Relaxed crystal structures

Zn12Ti23SnO60 (Cm), relaxed in r2SCAN:
{"group": "Cm", "cell": {"a": 25.264, "b": 10.951, "c": 10.016, "beta": 113.06}, "sites": [["Zn", "2a", 0, 0, 0], ["Zn", "2a", 0.2455, 0, 0.055], ["Zn", "2a", 0.4938, 0, 0.4877], ["Zn", "2a", 0.7459, 0, 0.5613], ["Zn", "4b", 0.2447, 0.1651, 0.5561], ["Zn", "4b", 0.2445, 0.332, 0.0571], ["Zn", "4b", 0.4936, 0.1673, 0.9897], ["Zn", "4b", 0.4944, 0.3308, 0.4895], ["Ti", "2a", 0.0716, 0, 0.7622], ["Ti", "2a", 0.1693, 0, 0.2782], ["Ti", "2a", 0.3203, 0, 0.4289], ["Ti", "2a", 0.4193, 0, 0.1132], ["Ti", "2a", 0.5702, 0, 0.2677], ["Ti", "2a", 0.6702, 0, 0.7838], ["Ti", "2a", 0.8209, 0, 0.9368], ["Ti", "4b", 0.0702, 0.1665, 0.2677], ["Ti", "4b", 0.0707, 0.3335, 0.7686], ["Ti", "4b", 0.1694, 0.3331, 0.2826], ["Ti", "4b", 0.1701, 0.1678, 0.781], ["Ti", "4b", 0.3194, 0.3328, 0.4309], ["Ti", "4b", 0.3206, 0.1662, 0.9289], ["Ti", "4b", 0.4199, 0.1652, 0.6146], ["Ti", "4b", 0.4196, 0.331, 0.1191], ["Sn", "2a", 0.9218, 0, 0.6384], ["O", "2a", 0.0545, 0, 0.9081], ["O", "2a", 0.0822, 0, 0.2149], ["O", "2a", 0.1573, 0, 0.8224], ["O", "2a", 0.1851, 0, 0.13], ["O", "2a", 0.2449, 0, 0.45], ["O", "2a", 0.3047, 0, 0.2499], ["O", "2a", 0.3327, 0, 0.0009], ["O", "2a", 0.4067, 0, 0.5414], ["O", "2a", 0.4347, 0, 0.2925], ["O", "2a", 0.4956, 0, 0.096], ["O", "2a", 0.5548, 0, 0.4167], ["O", "2a", 0.5842, 0, 0.7268], ["O", "2a", 0.6567, 0, 0.3262], ["O", "2a", 0.6851, 0, 0.634], ["O", "2a", 0.7454, 0, 0.9549], ["O", "2a", 0.8044, 0, 0.7567], ["O", "2a", 0.8326, 0, 0.5054], ["O", "2a", 0.9057, 0, 0.0706], ["O", "2a", 0.9304, 0, 0.834], ["O", "2a", 0.9956, 0, 0.5929], ["O", "4b", 0.0544, 0.3305, 0.9163], ["O", "4b", 0.0549, 0.1609, 0.4165], ["O", "4b", 0.0839, 0.1678, 0.7212], ["O", "4b", 0.0837, 0.333, 0.226], ["O", "4b", 0.1566, 0.1653, 0.3259], ["O", "4b", 0.1573, 0.3335, 0.8289], ["O", "4b", 0.185, 0.17, 0.6316], ["O", "4b", 0.1848, 0.3324, 0.1337], ["O", "4b", 0.2451, 0.1666, 0.9513], ["O", "4b", 0.2448, 0.3329, 0.4527], ["O", "4b", 0.3042, 0.3354, 0.2519], ["O", "4b", 0.3049, 0.1652, 0.7492], ["O", "4b", 0.3335, 0.1667, 0.4986], ["O", "4b", 0.3332, 0.3312, 0.0011], ["O", "4b", 0.4066, 0.1654, 0.0398], ["O", "4b", 0.4072, 0.3324, 0.5469], ["O", "4b", 0.4345, 0.3172, 0.2976], ["O", "4b", 0.4351, 0.1638, 0.7934], ["O", "4b", 0.4951, 0.3305, 0.1006], ["O", "4b", 0.4957, 0.165, 0.5968]]}

Zn11BeTi24O60 (Imm2), relaxed in r2SCAN:
{"group": "Imm2", "cell": {"a": 10.911, "b": 23.241, "c": 9.931}, "sites": [["Zn", "2a", 0, 0, 0], ["Zn", "4c", 0.174, 0, 0.4966], ["Zn", "4c", 0.3376, 0, 0.9948], ["Zn", "4d", 0, 0.2506, 0.177], ["Zn", "8e", 0.1678, 0.2526, 0.677], ["Be", "2b", 0, 0.5, 0.0142], ["Ti", "4d", 0, 0.0745, 0.3012], ["Ti", "4d", 0, 0.1738, 0.8803], ["Ti", "4d", 0, 0.3239, 0.8739], ["Ti", "4d", 0, 0.4257, 0.2791], ["Ti", "8e", 0.1643, 0.3259, 0.3738], ["Ti", "8e", 0.1638, 0.4255, 0.7983], ["Ti", "8e", 0.167, 0.0748, 0.797], ["Ti", "8e", 0.1677, 0.1741, 0.3816], ["O", "2a", 0, 0, 0.3955], ["O", "2b", 0, 0.5, 0.381], ["O", "4c", 0.1679, 0, 0.8939], ["O", "4c", 0.3518, 0, 0.4013], ["O", "4d", 0, 0.06, 0.1353], ["O", "4d", 0, 0.0877, 0.8556], ["O", "4d", 0, 0.1604, 0.329], ["O", "4d", 0, 0.1893, 0.0458], ["O", "4d", 0, 0.2483, 0.7807], ["O", "4d", 0, 0.3095, 0.0397], ["O", "4d", 0, 0.3397, 0.3064], ["O", "4d", 0, 0.408, 0.8483], ["O", "4d", 0, 0.4456, 0.1125], ["O", "8e", 0.1568, 0.3111, 0.5391], ["O", "8e", 0.163, 0.4129, 0.3459], ["O", "8e", 0.1648, 0.0599, 0.6317], ["O", "8e", 0.1653, 0.2495, 0.283], ["O", "8e", 0.166, 0.4411, 0.6328], ["O", "8e", 0.1677, 0.1606, 0.8252], ["O", "8e", 0.1681, 0.3374, 0.8174], ["O", "8e", 0.1692, 0.0869, 0.3575], ["O", "8e", 0.1738, 0.1908, 0.5464]]}

CaZn11Ti24O60 (Imm2), relaxed in r2SCAN:
{"group": "Imm2", "cell": {"a": 10.95, "b": 23.219, "c": 10.079}, "sites": [["Ca", "2a", 0, 0, 0], ["Zn", "2b", 0, 0.5, 0.0088], ["Zn", "4c", 0.1722, 0, 0.5011], ["Zn", "4c", 0.3399, 0, 0.0061], ["Zn", "4d", 0, 0.2524, 0.8232], ["Zn", "8e", 0.167, 0.2528, 0.3221], ["Ti", "4d", 0, 0.0765, 0.6851], ["Ti", "4d", 0, 0.1741, 0.117], ["Ti", "4d", 0, 0.3249, 0.1258], ["Ti", "4d", 0, 0.4237, 0.712], ["Ti", "8e", 0.1655, 0.3247, 0.6244], ["Ti", "8e", 0.1672, 0.4243, 0.2078], ["Ti", "8e", 0.1688, 0.0756, 0.2064], ["Ti", "8e", 0.1696, 0.1752, 0.6151], ["O", "2a", 0, 0, 0.5961], ["O", "2b", 0, 0.5, 0.6142], ["O", "4c", 0.1823, 0, 0.1187], ["O", "4c", 0.3342, 0, 0.6119], ["O", "4d", 0, 0.0665, 0.8484], ["O", "4d", 0, 0.0856, 0.1435], ["O", "4d", 0, 0.1624, 0.6565], ["O", "4d", 0, 0.1908, 0.9542], ["O", "4d", 0, 0.2487, 0.217], ["O", "4d", 0, 0.3102, 0.9628], ["O", "4d", 0, 0.3367, 0.689], ["O", "4d", 0, 0.4116, 0.1537], ["O", "4d", 0, 0.4401, 0.8746], ["O", "8e", 0.1577, 0.3105, 0.4611], ["O", "8e", 0.164, 0.4102, 0.6523], ["O", "8e", 0.1657, 0.0608, 0.3696], ["O", "8e", 0.1658, 0.1613, 0.1742], ["O", "8e", 0.1663, 0.3375, 0.1846], ["O", "8e", 0.1667, 0.249, 0.717], ["O", "8e", 0.1705, 0.0892, 0.6394], ["O", "8e", 0.1718, 0.4404, 0.3708], ["O", "8e", 0.1814, 0.1916, 0.4528]]}

Zn12Ti23SiO60 (Cm), no spin, relaxed in r2SCAN:
{"group": "Cm", "cell": {"a": 25.208, "b": 10.885, "c": 9.995, "beta": 113.17}, "sites": [["Zn", "2a", 0, 0, 0], ["Zn", "2a", 0.2598, 0, 0.0904], ["Zn", "2a", 0.5068, 0, 0.5184], ["Zn", "2a", 0.7556, 0, 0.5862], ["Zn", "4b", 0.2561, 0.1673, 0.5856], ["Zn", "4b", 0.2595, 0.3334, 0.0888], ["Zn", "4b", 0.5084, 0.1682, 1.021], ["Zn", "4b", 0.505, 0.3365, 0.5188], ["Ti", "2a", 0.0805, 0, 0.7972], ["Ti", "2a", 0.1845, 0, 0.3151], ["Ti", "2a", 0.3363, 0, 0.4647], ["Ti", "2a", 0.4324, 0, 0.1438], ["Ti", "2a", 0.5835, 0, 0.296], ["Ti", "2a", 0.682, 0, 0.8117], ["Ti", "2a", 0.8329, 0, 0.9589], ["Ti", "4b", 0.0831, 0.1648, 0.2971], ["Ti", "4b", 0.0831, 0.3331, 0.7958], ["Ti", "4b", 0.1832, 0.3328, 0.3109], ["Ti", "4b", 0.1817, 0.1649, 0.8133], ["Ti", "4b", 0.3349, 0.3365, 0.4641], ["Ti", "4b", 0.3329, 0.1668, 0.9577], ["Ti", "4b", 0.4344, 0.1715, 0.6476], ["Ti", "4b", 0.4324, 0.333, 0.1437], ["Si", "2a", 0.9326, 0, 0.6445], ["O", "2a", 0.0671, 0, 0.9487], ["O", "2a", 0.0989, 0, 0.2563], ["O", "2a", 0.168, 0, 0.8607], ["O", "2a", 0.1999, 0, 0.166], ["O", "2a", 0.2609, 0, 0.4854], ["O", "2a", 0.3203, 0, 0.2849], ["O", "2a", 0.3456, 0, 0.0293], ["O", "2a", 0.4219, 0, 0.5825], ["O", "2a", 0.4472, 0, 0.3232], ["O", "2a", 0.5083, 0, 0.1252], ["O", "2a", 0.5673, 0, 0.4436], ["O", "2a", 0.596, 0, 0.7506], ["O", "2a", 0.6705, 0, 0.3558], ["O", "2a", 0.6958, 0, 0.6602], ["O", "2a", 0.7577, 0, 0.9815], ["O", "2a", 0.8159, 0, 0.7788], ["O", "2a", 0.8551, 0, 0.5435], ["O", "2a", 0.9196, 0, 0.0713], ["O", "2a", 0.9433, 0, 0.8109], ["O", "2a", 1.0017, 0, 0.627], ["O", "4b", 0.0683, 0.3346, 0.9458], ["O", "4b", 0.0655, 0.1628, 0.4431], ["O", "4b", 0.0947, 0.1653, 0.7504], ["O", "4b", 0.0971, 0.3322, 0.2529], ["O", "4b", 0.1719, 0.1671, 0.3628], ["O", "4b", 0.1691, 0.3325, 0.856], ["O", "4b", 0.1973, 0.1632, 0.6643], ["O", "4b", 0.1986, 0.33, 0.1619], ["O", "4b", 0.2581, 0.1661, 0.9823], ["O", "4b", 0.2596, 0.3368, 0.4828], ["O", "4b", 0.3187, 0.3409, 0.284], ["O", "4b", 0.3176, 0.1679, 0.7777], ["O", "4b", 0.3498, 0.1704, 0.529], ["O", "4b", 0.3456, 0.3331, 0.0306], ["O", "4b", 0.4193, 0.1665, 0.0714], ["O", "4b", 0.424, 0.3454, 0.5831], ["O", "4b", 0.4462, 0.3313, 0.3223], ["O", "4b", 0.4485, 0.1703, 0.8261], ["O", "4b", 0.5082, 0.3342, 0.1256], ["O", "4b", 0.5083, 0.1667, 0.6237]]}

PbZn11Ti24O60 (Imm2), relaxed in r2SCAN:
{"group": "Imm2", "cell": {"a": 10.939, "b": 23.259, "c": 10.128}, "sites": [["Pb", "2a", 0, 0, 0], ["Zn", "2b", 0, 0.5, 0.0311], ["Zn", "4c", 0.1767, 0, 0.5186], ["Zn", "4c", 0.341, 0, 0.0276], ["Zn", "4d", 0, 0.2543, 0.8472], ["Zn", "8e", 0.1692, 0.2549, 0.3436], ["Ti", "4d", 0, 0.0781, 0.6896], ["Ti", "4d", 0, 0.1754, 0.1387], ["Ti", "4d", 0, 0.325, 0.1511], ["Ti", "4d", 0, 0.4235, 0.7354], ["Ti", "8e", 0.1645, 0.3242, 0.6474], ["Ti", "8e", 0.1682, 0.4241, 0.2298], ["Ti", "8e", 0.1689, 0.0761, 0.2275], ["Ti", "8e", 0.172, 0.176, 0.6307], ["O", "2a", 0, 0, 0.6111], ["O", "2b", 0, 0.5, 0.6359], ["O", "4c", 0.1876, 0, 0.1449], ["O", "4c", 0.3344, 0, 0.6336], ["O", "4d", 0, 0.0739, 0.8542], ["O", "4d", 0, 0.0879, 0.1676], ["O", "4d", 0, 0.1625, 0.6549], ["O", "4d", 0, 0.192, 0.9761], ["O", "4d", 0, 0.249, 0.2405], ["O", "4d", 0, 0.3109, 0.9888], ["O", "4d", 0, 0.3363, 0.7166], ["O", "4d", 0, 0.4118, 0.1793], ["O", "4d", 0, 0.4404, 0.8972], ["O", "8e", 0.1525, 0.3107, 0.4847], ["O", "8e", 0.1632, 0.4095, 0.6743], ["O", "8e", 0.1651, 0.0613, 0.3899], ["O", "8e", 0.1646, 0.2479, 0.737], ["O", "8e", 0.1667, 0.1621, 0.1943], ["O", "8e", 0.1666, 0.3374, 0.2097], ["O", "8e", 0.173, 0.0899, 0.6533], ["O", "8e", 0.1775, 0.4409, 0.3918], ["O", "8e", 0.1949, 0.1934, 0.4711]]}

Zn12Ti23GeO60 (Cm), relaxed in r2SCAN:
{"group": "Cm", "cell": {"a": 25.251, "b": 10.905, "c": 10.003, "beta": 113.11}, "sites": [["Zn", "2a", 0, 0, 0], ["Zn", "2a", 0.2476, 0, 0.4224], ["Zn", "2a", 0.4975, 0, 0.4921], ["Zn", "2a", 0.7453, 0, 0.9211], ["Zn", "4b", 0.246, 0.167, 0.9221], ["Zn", "4b", 0.2478, 0.3333, 0.4239], ["Zn", "4b", 0.4965, 0.168, 0.9896], ["Zn", "4b", 0.4989, 0.3344, 0.4915], ["Ti", "2a", 0.1713, 0, 0.0484], ["Ti", "2a", 0.322, 0, 0.198], ["Ti", "2a", 0.4212, 0, 0.714], ["Ti", "2a", 0.5721, 0, 0.8665], ["Ti", "2a", 0.6694, 0, 0.547], ["Ti", "2a", 0.8208, 0, 0.6968], ["Ti", "2a", 0.9219, 0, 0.2134], ["Ti", "4b", 0.0706, 0.331, 0.3634], ["Ti", "4b", 0.0721, 0.1675, 0.8653], ["Ti", "4b", 0.1708, 0.165, 0.5475], ["Ti", "4b", 0.1713, 0.3334, 0.0515], ["Ti", "4b", 0.3217, 0.1672, 0.6987], ["Ti", "4b", 0.3221, 0.334, 0.1973], ["Ti", "4b", 0.4211, 0.1668, 0.2136], ["Ti", "4b", 0.4214, 0.3347, 0.7129], ["Ge", "2a", 0.071, 0, 0.3584], ["O", "2a", 0.0623, 0, 0.1821], ["O", "2a", 0.0852, 0, 0.931], ["O", "2a", 0.1539, 0, 0.4707], ["O", "2a", 0.1885, 0, 0.2284], ["O", "2a", 0.2467, 0, 0.0273], ["O", "2a", 0.3079, 0, 0.349], ["O", "2a", 0.3345, 0, 0.6544], ["O", "2a", 0.408, 0, 0.2579], ["O", "2a", 0.437, 0, 0.5658], ["O", "2a", 0.4962, 0, 0.8848], ["O", "2a", 0.557, 0, 0.6871], ["O", "2a", 0.5833, 0, 0.4314], ["O", "2a", 0.6587, 0, 0.9796], ["O", "2a", 0.6852, 0, 0.7266], ["O", "2a", 0.7447, 0, 0.5262], ["O", "2a", 0.8052, 0, 0.8455], ["O", "2a", 0.8354, 0, 0.1515], ["O", "2a", 0.9067, 0, 0.7568], ["O", "2a", 0.9368, 0, 0.064], ["O", "2a", 0.9994, 0, 0.3837], ["O", "4b", 0.056, 0.3322, 0.1848], ["O", "4b", 0.0578, 0.1723, 0.6866], ["O", "4b", 0.082, 0.1598, 0.4308], ["O", "4b", 0.085, 0.3339, 0.9392], ["O", "4b", 0.1558, 0.3309, 0.4806], ["O", "4b", 0.1587, 0.1675, 0.979], ["O", "4b", 0.1867, 0.1619, 0.7272], ["O", "4b", 0.1868, 0.3332, 0.2314], ["O", "4b", 0.2457, 0.1649, 0.5275], ["O", "4b", 0.2464, 0.3338, 0.0279], ["O", "4b", 0.3063, 0.1693, 0.8477], ["O", "4b", 0.3069, 0.3346, 0.3466], ["O", "4b", 0.3336, 0.3334, 0.6496], ["O", "4b", 0.3349, 0.1671, 0.1531], ["O", "4b", 0.4078, 0.1676, 0.7569], ["O", "4b", 0.4087, 0.3339, 0.2588], ["O", "4b", 0.4365, 0.1666, 0.0645], ["O", "4b", 0.4383, 0.3372, 0.566], ["O", "4b", 0.496, 0.1662, 0.3853], ["O", "4b", 0.4963, 0.3337, 0.8837]]}

Zn12HfTi23O60 (Cm), relaxed in r2SCAN:
{"group": "Cm", "cell": {"a": 25.334, "b": 10.964, "c": 10.014, "beta": 113.23}, "sites": [["Zn", "2a", 0, 0, 0], ["Zn", "2a", 0.2436, 0, 0.4329], ["Zn", "2a", 0.4936, 0, 0.4979], ["Zn", "2a", 0.7444, 0, 0.9282], ["Zn", "4b", 0.2429, 0.3324, 0.429], ["Zn", "4b", 0.2444, 0.1651, 0.9314], ["Zn", "4b", 0.4925, 0.1664, 0.9961], ["Zn", "4b", 0.4961, 0.3297, 0.5017], ["Hf", "2a", 0.9196, 0, 0.2134], ["Ti", "2a", 0.0713, 0, 0.38], ["Ti", "2a", 0.1675, 0, 0.0586], ["Ti", "2a", 0.3177, 0, 0.2066], ["Ti", "2a", 0.4183, 0, 0.7221], ["Ti", "2a", 0.5691, 0, 0.8706], ["Ti", "2a", 0.6688, 0, 0.5539], ["Ti", "2a", 0.8196, 0, 0.7033], ["Ti", "4b", 0.0692, 0.1674, 0.8733], ["Ti", "4b", 0.0693, 0.3333, 0.3707], ["Ti", "4b", 0.1681, 0.3338, 0.054], ["Ti", "4b", 0.169, 0.1684, 0.5584], ["Ti", "4b", 0.3175, 0.3313, 0.2045], ["Ti", "4b", 0.3194, 0.1665, 0.7065], ["Ti", "4b", 0.4177, 0.1637, 0.2221], ["Ti", "4b", 0.4187, 0.3324, 0.7189], ["O", "2a", 0.056, 0, 0.2011], ["O", "2a", 0.0803, 0, 0.947], ["O", "2a", 0.1566, 0, 0.4934], ["O", "2a", 0.1835, 0, 0.2383], ["O", "2a", 0.2423, 0, 0.0354], ["O", "2a", 0.3026, 0, 0.3556], ["O", "2a", 0.3319, 0, 0.6606], ["O", "2a", 0.4043, 0, 0.2703], ["O", "2a", 0.4342, 0, 0.5742], ["O", "2a", 0.494, 0, 0.8925], ["O", "2a", 0.5539, 0, 0.691], ["O", "2a", 0.5825, 0, 0.4389], ["O", "2a", 0.6554, 0, 0.9829], ["O", "2a", 0.6845, 0, 0.7335], ["O", "2a", 0.7442, 0, 0.5338], ["O", "2a", 0.8044, 0, 0.853], ["O", "2a", 0.8295, 0, 0.16], ["O", "2a", 0.9047, 0, 0.7491], ["O", "2a", 0.9355, 0, 0.0492], ["O", "2a", 0.996, 0, 0.3989], ["O", "4b", 0.0531, 0.3298, 0.1907], ["O", "4b", 0.0555, 0.1639, 0.6948], ["O", "4b", 0.0822, 0.334, 0.9407], ["O", "4b", 0.0828, 0.1681, 0.4458], ["O", "4b", 0.1547, 0.1658, 0.9878], ["O", "4b", 0.1559, 0.3336, 0.4835], ["O", "4b", 0.1842, 0.1715, 0.7377], ["O", "4b", 0.1836, 0.3358, 0.2335], ["O", "4b", 0.2431, 0.3324, 0.0333], ["O", "4b", 0.2437, 0.167, 0.5358], ["O", "4b", 0.3029, 0.3304, 0.3541], ["O", "4b", 0.3037, 0.1653, 0.8549], ["O", "4b", 0.3304, 0.1649, 0.159], ["O", "4b", 0.3322, 0.3323, 0.6616], ["O", "4b", 0.4036, 0.3282, 0.2635], ["O", "4b", 0.4054, 0.1661, 0.7674], ["O", "4b", 0.4336, 0.1617, 0.0742], ["O", "4b", 0.4348, 0.3262, 0.571], ["O", "4b", 0.494, 0.1658, 0.3919], ["O", "4b", 0.4937, 0.3301, 0.8891]]}

Zn12ZrTi23O60 (Cm), relaxed in r2SCAN:
{"group": "Cm", "cell": {"a": 25.342, "b": 10.967, "c": 10.016, "beta": 113.27}, "sites": [["Zn", "2a", 0, 0, 0], ["Zn", "2a", 0.2423, 0, 0.4339], ["Zn", "2a", 0.4925, 0, 0.499], ["Zn", "2a", 0.7439, 0, 0.9302], ["Zn", "4b", 0.2416, 0.3325, 0.4301], ["Zn", "4b", 0.2435, 0.1651, 0.9329], ["Zn", "4b", 0.4913, 0.1663, 0.9972], ["Zn", "4b", 0.4948, 0.3302, 0.5026], ["Zr", "2a", 0.9187, 0, 0.2105], ["Ti", "2a", 0.0704, 0, 0.3821], ["Ti", "2a", 0.1663, 0, 0.0596], ["Ti", "2a", 0.3164, 0, 0.2077], ["Ti", "2a", 0.4171, 0, 0.7231], ["Ti", "2a", 0.5679, 0, 0.8718], ["Ti", "2a", 0.6678, 0, 0.5556], ["Ti", "2a", 0.8186, 0, 0.7041], ["Ti", "4b", 0.068, 0.1677, 0.8741], ["Ti", "4b", 0.0682, 0.3334, 0.372], ["Ti", "4b", 0.167, 0.3338, 0.055], ["Ti", "4b", 0.168, 0.1685, 0.5599], ["Ti", "4b", 0.3164, 0.3315, 0.206], ["Ti", "4b", 0.3183, 0.1664, 0.7077], ["Ti", "4b", 0.4164, 0.1637, 0.2232], ["Ti", "4b", 0.4176, 0.3322, 0.7196], ["O", "2a", 0.054, 0, 0.2027], ["O", "2a", 0.0788, 0, 0.9481], ["O", "2a", 0.1557, 0, 0.4951], ["O", "2a", 0.1821, 0, 0.2393], ["O", "2a", 0.241, 0, 0.0365], ["O", "2a", 0.3013, 0, 0.3567], ["O", "2a", 0.3307, 0, 0.6615], ["O", "2a", 0.403, 0, 0.2712], ["O", "2a", 0.433, 0, 0.5752], ["O", "2a", 0.4928, 0, 0.8937], ["O", "2a", 0.5528, 0, 0.6922], ["O", "2a", 0.5814, 0, 0.4407], ["O", "2a", 0.6541, 0, 0.9842], ["O", "2a", 0.6838, 0, 0.7355], ["O", "2a", 0.7431, 0, 0.5351], ["O", "2a", 0.8038, 0, 0.8545], ["O", "2a", 0.8276, 0, 0.1599], ["O", "2a", 0.9036, 0, 0.7485], ["O", "2a", 0.9344, 0, 0.0461], ["O", "2a", 0.9953, 0, 0.4014], ["O", "4b", 0.0519, 0.33, 0.192], ["O", "4b", 0.0544, 0.1642, 0.6956], ["O", "4b", 0.081, 0.334, 0.9417], ["O", "4b", 0.0819, 0.1682, 0.4471], ["O", "4b", 0.1534, 0.1656, 0.9888], ["O", "4b", 0.1548, 0.3338, 0.4849], ["O", "4b", 0.1824, 0.3356, 0.2345], ["O", "4b", 0.1832, 0.1717, 0.7391], ["O", "4b", 0.2419, 0.332, 0.0344], ["O", "4b", 0.2425, 0.1671, 0.5369], ["O", "4b", 0.3018, 0.3308, 0.3557], ["O", "4b", 0.3027, 0.1651, 0.8561], ["O", "4b", 0.3291, 0.1648, 0.16], ["O", "4b", 0.3311, 0.3322, 0.6628], ["O", "4b", 0.4021, 0.328, 0.2642], ["O", "4b", 0.4043, 0.1659, 0.7686], ["O", "4b", 0.4324, 0.1625, 0.0754], ["O", "4b", 0.4336, 0.3252, 0.5718], ["O", "4b", 0.4928, 0.1659, 0.3928], ["O", "4b", 0.4926, 0.3297, 0.8898]]}

CdZn11Ti24O60 (Imm2), relaxed in r2SCAN:
{"group": "Imm2", "cell": {"a": 10.945, "b": 23.255, "c": 10.062}, "sites": [["Cd", "2a", 0, 0, 0], ["Zn", "2b", 0, 0.5, 0.0054], ["Zn", "4c", 0.1712, 0, 0.4998], ["Zn", "4c", 0.3385, 0, 0.0032], ["Zn", "4d", 0, 0.2517, 0.8213], ["Zn", "8e", 0.1668, 0.2521, 0.3205], ["Ti", "4d", 0, 0.0763, 0.6875], ["Ti", "4d", 0, 0.1745, 0.1167], ["Ti", "4d", 0, 0.325, 0.1229], ["Ti", "4d", 0, 0.4239, 0.7082], ["Ti", "8e", 0.1657, 0.3247, 0.6221], ["Ti", "8e", 0.1669, 0.4244, 0.2049], ["Ti", "8e", 0.1687, 0.0757, 0.2045], ["Ti", "8e", 0.1689, 0.1751, 0.6152], ["O", "2a", 0, 0, 0.598], ["O", "2b", 0, 0.5, 0.6111], ["O", "4c", 0.1809, 0, 0.1159], ["O", "4c", 0.3341, 0, 0.6092], ["O", "4d", 0, 0.0648, 0.851], ["O", "4d", 0, 0.0868, 0.1442], ["O", "4d", 0, 0.1622, 0.661], ["O", "4d", 0, 0.1906, 0.9533], ["O", "4d", 0, 0.2492, 0.2154], ["O", "4d", 0, 0.3099, 0.9596], ["O", "4d", 0, 0.337, 0.685], ["O", "4d", 0, 0.4116, 0.1496], ["O", "4d", 0, 0.4402, 0.8711], ["O", "8e", 0.16, 0.3102, 0.4585], ["O", "8e", 0.1646, 0.4103, 0.6492], ["O", "8e", 0.1661, 0.1615, 0.174], ["O", "8e", 0.1663, 0.3378, 0.1815], ["O", "8e", 0.1667, 0.0606, 0.3678], ["O", "8e", 0.1668, 0.2492, 0.7155], ["O", "8e", 0.1696, 0.089, 0.6391], ["O", "8e", 0.1699, 0.4403, 0.3682], ["O", "8e", 0.1775, 0.1913, 0.4523]]}

MgZn11Ti24O60 (Imm2), relaxed in r2SCAN:
{"group": "Imm2", "cell": {"a": 10.947, "b": 23.188, "c": 10.005}, "sites": [["Mg", "2a", 0, 0, 0], ["Zn", "2b", 0, 0.5, 0.0044], ["Zn", "4c", 0.1665, 0, 0.5049], ["Zn", "4c", 0.3348, 0, 0.0051], ["Zn", "4d", 0, 0.2499, 0.1884], ["Zn", "8e", 0.166, 0.2502, 0.6878], ["Ti", "4d", 0, 0.0753, 0.3042], ["Ti", "4d", 0, 0.1737, 0.8898], ["Ti", "4d", 0, 0.3251, 0.8888], ["Ti", "4d", 0, 0.4244, 0.3034], ["Ti", "8e", 0.1665, 0.4245, 0.8042], ["Ti", "8e", 0.1674, 0.075, 0.8043], ["Ti", "8e", 0.1667, 0.1746, 0.3888], ["Ti", "8e", 0.1668, 0.3253, 0.3882], ["O", "2a", 0, 0, 0.4014], ["O", "2b", 0, 0.5, 0.3994], ["O", "4c", 0.17, 0, 0.9001], ["O", "4c", 0.3333, 0, 0.4], ["O", "4d", 0, 0.0595, 0.1409], ["O", "4d", 0, 0.0857, 0.8656], ["O", "4d", 0, 0.1621, 0.3314], ["O", "4d", 0, 0.1898, 0.0535], ["O", "4d", 0, 0.2494, 0.7935], ["O", "4d", 0, 0.3097, 0.053], ["O", "4d", 0, 0.3378, 0.3306], ["O", "4d", 0, 0.4116, 0.862], ["O", "4d", 0, 0.44, 0.1392], ["O", "8e", 0.1662, 0.06, 0.6399], ["O", "8e", 0.1659, 0.1611, 0.8319], ["O", "8e", 0.1662, 0.31, 0.5525], ["O", "8e", 0.1665, 0.338, 0.8309], ["O", "8e", 0.1661, 0.4115, 0.361], ["O", "8e", 0.166, 0.4399, 0.6399], ["O", "8e", 0.1669, 0.0884, 0.3615], ["O", "8e", 0.1669, 0.19, 0.5531], ["O", "8e", 0.1675, 0.2501, 0.2925]]}
